Relaxed surfaces of ZrIrPt2 (P4/mmm)

Miller indices refer to the conventional cell with roughly a = 4.0 Å, c = 4.0 Å. A slab's termination, or an adsorbate's site, needn't be the most stable one. Unless it was free, the lattice is the bulk crystal's, which may come from another functional.

A (111) slab (7 Ir, 14 Pt and 7 Zr atoms), relaxed in r2SCAN:
28
Lattice="5.6088 0 0 2.8044 4.9297 0 0 0 28.8385" pbc="T T F"
Zr 5.609 0.051 7.53
Pt 4.217 2.569 7.525
Pt 7 2.569 7.525
Ir 2.804 0.045 7.576
Zr 5.609 3.369 9.733
Pt 1.4 0.9 9.831
Pt 4.209 0.9 9.831
Ir 2.804 3.377 9.817
Zr 2.804 1.746 12.126
Ir 5.609 1.75 12.111
Pt 4.207 4.207 12.12
Pt 7.011 4.207 12.12
Ir 2.804 0.144 14.419
Zr 5.609 0.144 14.419
Pt 4.207 2.608 14.419
Pt 7.011 2.608 14.419
Pt 1.402 1.01 16.719
Pt 4.207 1.01 16.719
Ir 2.804 3.467 16.727
Zr 5.609 3.471 16.713
Ir 5.609 1.84 19.022
Pt 4.204 4.317 19.007
Pt 7.014 4.317 19.007
Zr 2.804 1.847 19.106
Ir 2.804 0.242 21.262
Zr 5.609 0.236 21.308
Pt 4.196 2.648 21.313
Pt 7.022 2.648 21.313

A (001) slab (8 Ir, 16 Pt and 8 Zr atoms), relaxed in r2SCAN:
32
Lattice="5.6088 0 0 0 5.6088 0 0 0 31.2172" pbc="T T F"
Pt 4.207 1.402 7.763
Pt 4.207 4.207 7.763
Zr 0.213 0 9.459
Ir 2.835 0 9.548
Zr 2.592 2.804 9.459
Ir 5.578 2.804 9.548
Pt 1.402 1.402 11.563
Pt 4.207 1.402 11.574
Pt 1.402 4.207 11.563
Pt 4.207 4.207 11.574
Ir 2.796 0 13.586
Zr 5.594 0 13.582
Ir 0.008 2.804 13.586
Zr 2.82 2.804 13.582
Pt 1.402 1.402 15.601
Pt 4.207 1.402 15.617
Pt 1.402 4.207 15.601
Pt 4.207 4.207 15.617
Zr 0.015 0 17.636
Ir 2.812 0 17.631
Zr 2.789 2.804 17.636
Ir 5.601 2.804 17.631
Pt 1.402 1.402 19.643
Pt 1.402 4.207 19.643
Pt 4.207 1.402 19.654
Pt 4.207 4.207 19.654
Ir 2.774 0 21.669
Ir 0.031 2.804 21.669
Zr 5.396 0 21.758
Zr 3.017 2.804 21.758
Pt 1.402 1.402 23.454
Pt 1.402 4.207 23.454

A (221) slab (16 Ir, 32 Pt and 16 Zr atoms), relaxed in r2SCAN:
64
Lattice="5.6088 0 0 0 17.1598 0 0 0 25.6015" pbc="T T F"
Pt 1.378 1.4 7.609
Pt 4.231 1.4 7.609
Zr 0 7.581 8.226
Ir 2.804 7.571 8.295
Ir 0 16.243 8.28
Zr 2.804 16.289 8.286
Pt 1.404 5.309 8.812
Pt 4.205 5.309 8.812
Pt 1.387 13.973 8.863
Pt 4.222 13.973 8.863
Zr 2.804 2.906 9.437
Ir 0 2.961 9.494
Zr 0 11.582 9.51
Ir 2.804 11.587 9.547
Pt 1.393 9.221 9.947
Pt 4.216 9.221 9.947
Pt 1.405 0.576 10.243
Pt 4.204 0.576 10.243
Zr 2.804 6.742 10.742
Ir 0 6.789 10.758
Zr 0 15.33 10.8
Ir 2.804 15.361 10.894
Pt 1.404 4.367 11.472
Pt 4.205 4.367 11.472
Pt 1.4 12.989 11.51
Pt 4.208 12.989 11.51
Ir 0 10.583 12.045
Zr 2.804 10.579 12.029
Zr 0 2.033 12.147
Ir 2.804 2.015 12.156
Pt 1.391 8.21 12.738
Pt 4.218 8.21 12.738
Pt 1.391 16.778 12.864
Pt 4.218 16.778 12.864
Ir 2.804 5.813 13.445
Zr 0 5.795 13.455
Ir 0 14.405 13.556
Zr 2.804 14.409 13.573
Pt 1.404 3.462 14.129
Pt 4.205 3.462 14.129
Pt 1.4 11.999 14.092
Pt 4.208 11.999 14.092
Ir 2.804 9.627 14.708
Ir 0 1.039 14.843
Zr 0 9.658 14.802
Zr 2.804 1.086 14.859
Pt 1.405 7.252 15.359
Pt 4.204 7.252 15.359
Pt 1.393 15.766 15.655
Pt 4.216 15.766 15.655
Ir 0 4.867 16.107
Zr 0 13.405 16.091
Ir 2.804 13.401 16.055
Zr 2.804 4.922 16.164
Pt 1.387 11.015 16.739
Pt 4.222 11.015 16.739
Pt 1.404 2.519 16.79
Pt 4.205 2.519 16.79
Ir 2.804 0.258 17.306
Ir 0 8.745 17.322
Zr 2.804 8.699 17.316
Zr 0 0.248 17.376
Pt 1.378 6.428 17.992
Pt 4.231 6.428 17.992

A (212) slab (16 Ir, 32 Pt and 16 Zr atoms), relaxed in r2SCAN:
64
Lattice="5.6716 0 0 0.1248 16.8471 0 0 0 25.6788" pbc="T T F"
Pt 1.644 15.599 7.633
Ir 4.479 15.63 7.685
Pt 0.126 1.087 8.217
Zr 2.936 0.966 8.258
Zr 0.136 9.478 8.274
Pt 3.054 9.494 8.3
Ir 1.522 3.301 8.927
Pt 4.414 3.335 8.877
Ir 4.456 11.704 8.897
Pt 1.637 11.758 8.857
Zr 3.057 14.102 9.419
Zr 0.14 5.611 9.525
Pt 3.017 5.635 9.524
Pt 0.212 14.042 9.508
Pt 1.594 7.941 10.037
Ir 4.462 7.952 10.04
Ir 1.665 16.416 10.211
Pt 4.496 16.42 10.236
Zr 0.136 1.952 10.801
Pt 0.223 10.301 10.839
Zr 3.043 10.352 10.806
Pt 2.97 1.924 10.899
Ir 4.416 4.262 11.537
Ir 1.649 12.69 11.51
Pt 4.484 12.688 11.525
Pt 1.584 4.26 11.557
Pt 0.203 6.622 12.122
Zr 3.033 6.617 12.093
Zr 0.246 14.994 12.172
Pt 3.076 15.018 12.181
Pt 1.548 0.512 12.836
Ir 4.421 0.512 12.836
Ir 1.625 8.948 12.843
Pt 4.498 8.948 12.843
Zr 0.254 11.313 13.507
Pt 3.095 11.289 13.497
Pt 0.171 2.838 13.557
Zr 3.013 2.843 13.586
Ir 1.63 5.198 14.142
Pt 4.462 5.2 14.122
Pt 1.687 13.619 14.153
Ir 4.522 13.617 14.169
Pt 3.076 7.536 14.779
Pt 0.276 16.006 14.839
Zr 0.238 7.508 14.878
Zr 3.127 15.955 14.873
Pt 1.674 9.887 15.443
Ir 4.506 9.891 15.467
Ir 1.584 1.508 15.639
Pt 4.452 1.519 15.642
Zr 0.234 3.849 16.154
Pt 3.029 3.825 16.155
Pt 0.287 12.265 16.171
Zr 3.114 12.205 16.26
Pt 1.632 6.125 16.801
Ir 4.524 6.159 16.752
Pt 4.534 14.549 16.821
Ir 1.715 14.603 16.782
Zr 3.11 8.494 17.42
Zr 0.363 16.829 17.405
Pt 3.117 16.813 17.378
Pt 0.249 8.373 17.462
Ir 1.692 10.677 17.994
Pt 4.526 10.708 18.046
